Relaxed structures: Pm-3n V3Si(100) on Fm-3m TiC(100)

2 cells of V3Si(100) on 5 of TiC(100), with [01-1] along [01-3]; the film is strained by +3.5% and +3.5% in the plane and −2.7% along its normal. The learned potential PET-MAD placed the film on the substrate, for up to three pairs of terminations. DFT then relaxed up to 6 Å on each side of the interface, with the rest of the substrate held and the rest of the film rigid, and the same atoms of each slab alone.

The interface (30 C, 10 Si, 30 Ti and 30 V atoms), relaxed in r2SCAN+rVV10:
100
Lattice="3.0589 6.1178 0 -6.1178 3.0589 0 0 0 35.84" pbc="T T F"
C -0.001 0 6.537
C -3.06 3.059 6.537
C -0.001 3.059 6.537
C -3.06 6.118 6.537
C -0.001 6.118 6.537
Ti -1.531 1.53 6.638
Ti -4.59 4.589 6.638
Ti -1.531 4.589 6.638
Ti 1.528 4.589 6.638
Ti -1.531 7.648 6.638
Ti -0.001 0.002 8.727
C -1.531 1.529 8.71
Ti -3.06 3.061 8.727
Ti -0.001 3.061 8.727
C -4.59 4.588 8.71
C -1.531 4.588 8.71
C 1.528 4.588 8.71
Ti -3.06 6.12 8.727
Ti -0.001 6.12 8.727
C -1.531 7.647 8.71
Ti -1.531 1.532 10.872
C -3.059 3.058 10.864
C 0 3.058 10.864
Ti -4.589 4.591 10.872
Ti -1.531 4.591 10.872
Ti 1.528 4.591 10.872
C -3.059 6.117 10.864
C 0 6.117 10.864
C 3.059 6.117 10.864
Ti -1.53 7.65 10.872
C -1.526 1.529 13.041
Ti -3.043 3.051 13
Ti -0.004 3.07 13.004
C -4.576 4.586 13.041
C -1.523 4.585 13.049
C 1.531 4.59 13.039
Ti -3.046 6.119 13.003
Ti 0.002 6.11 13.016
C -1.527 7.638 13.048
Ti -3.064 9.161 12.993
Ti -1.508 1.523 15.133
Ti -4.566 4.576 15.061
Ti -1.523 7.638 15.136
C -3.06 3.049 15.213
C 0.026 3.043 15.194
C -6.096 3.061 15.162
Ti -1.528 4.592 15.18
Ti 1.527 4.578 15.157
C -3.059 6.102 15.216
C 0 6.12 15.226
Ti -6.11 3.059 17.174
Ti 0.043 3.072 17.239
Ti -2.994 2.964 17.268
Ti -3.091 6.096 17.282
Ti 0.002 6.149 17.299
C -1.447 1.525 17.461
C -1.49 4.529 17.537
C 1.528 4.646 17.479
C -1.557 7.644 17.667
C -4.464 4.565 18.035
Si -0.766 1.771 19.322
V -4.811 3.047 19.423
V -2.615 4.184 19.447
V -0.325 4.545 19.445
V 1.958 5.246 19.428
Si -2.059 6.671 19.492
V -4.511 5.751 19.984
V 0.134 7.302 20.439
V -1.058 3.126 21.529
V -0.288 0.746 21.561
Si -3.717 3.48 21.645
V -1.817 5.368 21.629
V -2.577 7.752 21.634
Si 0.842 5.014 21.655
V -4.489 5.773 22.691
V 0.096 7.304 22.721
Si -0.644 1.959 23.843
V -4.909 3.103 23.87
V -2.543 3.877 23.859
V -0.306 4.591 23.874
V 2.044 5.408 23.859
Si -2.211 6.534 23.878
V -4.484 5.773 24.989
V 0.104 7.303 24.989
V -0.265 0.759 26.131
V -1.055 3.137 26.13
Si -3.719 3.479 26.081
Si 0.869 5.008 26.081
V -1.794 5.348 26.131
V -2.585 7.725 26.13
V -4.484 5.775 27.377
V 0.105 7.305 27.377
V -4.862 3.097 28.299
V -2.574 3.86 28.301
V -0.274 4.627 28.299
V 2.014 5.39 28.301
Si -0.659 1.95 28.404
Si -2.189 6.538 28.404
V -4.483 5.776 29.388
V 0.106 7.305 29.388

The strained slab of Pm-3n V3Si(100) alone (10 Si and 30 V atoms), relaxed in r2SCAN+rVV10:
40
Lattice="3.0589 6.1178 0 -6.1178 3.0589 0 0 0 23.04" pbc="T T F"
Si -0.612 1.908 6.465
V -0.02 4.655 6.53
V 1.856 5.279 6.531
Si -2.142 6.498 6.466
V -4.816 3.057 6.589
V -2.526 3.819 6.59
V -4.397 5.616 7.389
V 0.114 7.378 7.389
V -0.213 0.726 8.716
V -1.011 3.09 8.716
V -1.752 5.311 8.716
V -2.532 7.682 8.717
Si -3.671 3.438 8.779
Si 0.917 4.967 8.813
V -4.428 5.71 9.847
V 0.145 7.284 9.847
Si -0.612 1.908 10.988
V -4.846 3.046 10.998
V -2.496 3.829 10.998
V -0.266 4.572 11.002
V 2.101 5.362 11.002
Si -2.141 6.496 10.988
V -4.436 5.733 12.126
V 0.152 7.262 12.126
Si -3.671 3.438 13.218
Si 0.917 4.968 13.218
V -0.217 0.719 13.268
V -1.007 3.096 13.267
V -1.746 5.307 13.268
V -2.537 7.685 13.267
V -4.436 5.735 14.514
V 0.153 7.264 14.514
V -4.814 3.057 15.437
V -2.526 3.82 15.438
V -0.226 4.586 15.437
V 2.062 5.349 15.438
Si -0.611 1.91 15.542
Si -2.141 6.498 15.542
V -4.435 5.735 16.525
V 0.154 7.264 16.525

The interface (30 C, 10 Si, 30 Ti and 30 V atoms), relaxed in r2SCAN+rVV10:
100
Lattice="3.0589 6.1178 0 -6.1178 3.0589 0 0 0 35.84" pbc="T T F"
C -0.001 0 6.681
C -3.06 3.059 6.681
C -0.001 3.059 6.681
C -3.06 6.118 6.681
C -0.001 6.118 6.681
Ti -1.531 1.53 6.782
Ti -4.59 4.589 6.782
Ti -1.531 4.589 6.782
Ti 1.528 4.589 6.782
Ti -1.531 7.648 6.782
Ti -0.001 0.002 8.871
C -1.531 1.529 8.854
Ti -3.06 3.061 8.871
Ti -0.001 3.061 8.871
C -4.59 4.588 8.854
C -1.531 4.588 8.854
C 1.528 4.588 8.854
Ti -3.06 6.12 8.871
Ti -0.001 6.12 8.871
C -1.531 7.647 8.854
Ti -1.531 1.532 11.015
C -3.059 3.058 11.008
C 0 3.058 11.008
Ti -4.589 4.591 11.015
Ti -1.531 4.591 11.015
Ti 1.528 4.591 11.015
C -3.059 6.117 11.008
C 0 6.117 11.008
C 3.059 6.117 11.008
Ti -1.53 7.65 11.015
Ti -0.001 0.002 13.161
C -1.532 1.532 13.184
Ti -3.057 3.061 13.164
Ti -0.003 3.059 13.164
C -4.589 4.589 13.185
C -1.529 4.588 13.184
C 1.531 4.589 13.171
Ti -3.059 6.118 13.161
Ti -0.001 6.119 13.166
C -1.532 7.648 13.171
C -0.009 0.008 15.347
Ti -1.537 1.529 15.311
C -3.054 3.06 15.342
C -0.007 3.059 15.343
Ti -4.589 4.589 15.307
Ti -1.523 4.59 15.311
Ti 1.529 4.596 15.291
C -3.052 6.111 15.348
Ti -1.53 7.64 15.291
C -0.001 6.118 15.36
Ti -0.02 0.044 17.426
Ti -0.015 3.038 17.393
Ti -3.045 3.082 17.393
C 1.534 4.576 17.427
Ti -3.04 6.075 17.427
C -1.536 7.66 17.427
C -4.589 4.589 17.541
Ti -0.001 6.118 17.47
C -1.52 1.56 17.627
C -1.541 4.558 17.627
V 1.459 4.374 19.303
V -1.458 7.866 19.303
Si -4.589 4.589 19.586
V -1.376 1.85 19.769
V -1.692 4.259 19.773
Si -0.003 6.115 20.332
V 2.771 5.92 20.505
V -2.77 6.314 20.502
V -3.801 2.317 21.346
V 0.74 3.793 21.344
Si -1.531 3.055 22.319
V 0.38 1.181 22.436
V -3.442 4.929 22.434
V -1.187 5.74 22.494
V 1.183 6.486 22.494
Si -3.061 7.642 22.597
V -3.786 2.293 23.553
V 0.723 3.813 23.552
V -1.14 1.877 24.749
V -1.922 4.23 24.75
Si -4.587 4.584 24.748
V 2.666 5.759 24.75
Si 0.001 6.114 24.748
V -2.669 6.465 24.749
V -3.827 2.29 25.907
V 0.761 3.819 25.907
V 0.359 1.135 26.97
Si -1.534 3.054 27.023
V -3.423 4.972 26.977
V -1.17 5.724 26.97
V 1.165 6.501 26.977
Si -3.063 7.642 27.023
V -3.825 2.295 28.255
V 0.764 3.825 28.255
V -1.111 1.776 29.184
V -1.967 4.33 29.189
Si -4.599 4.585 29.223
V 2.621 5.859 29.189
Si -0.011 6.114 29.223
V -2.641 6.364 29.184

The strained slab of Pm-3n V3Si(100) alone (10 Si and 30 V atoms), relaxed in r2SCAN+rVV10:
40
Lattice="3.0589 6.1178 0 -6.1178 3.0589 0 0 0 23.04" pbc="T T F"
V -3.829 2.284 6.459
V 0.759 3.813 6.459
Si -4.595 4.578 7.484
Si -0.006 6.107 7.484
V -1.157 1.91 7.586
V -1.915 4.187 7.586
V 2.674 5.716 7.586
V -2.686 6.498 7.586
V -3.83 2.283 8.533
V 0.759 3.813 8.533
V 0.323 1.119 9.76
Si -1.536 3.048 9.815
V -3.395 4.977 9.761
V -1.206 5.707 9.76
V 1.193 6.507 9.761
Si -3.065 7.636 9.815
V -3.831 2.283 10.941
V 0.758 3.812 10.941
V -1.145 1.871 12.044
V -1.927 4.224 12.044
Si -4.592 4.578 12.043
V 2.662 5.753 12.044
Si -0.004 6.108 12.043
V -2.674 6.459 12.044
V -3.832 2.284 13.201
V 0.756 3.814 13.201
V 0.354 1.129 14.264
Si -1.539 3.048 14.318
V -3.428 4.966 14.271
V -1.175 5.718 14.264
V 1.16 6.495 14.271
Si -3.068 7.637 14.318
V -3.829 2.289 15.549
V 0.759 3.819 15.549
V -1.116 1.77 16.478
V -1.972 4.324 16.483
Si -4.604 4.579 16.518
V 2.616 5.853 16.483
Si -0.016 6.109 16.518
V -2.646 6.358 16.478
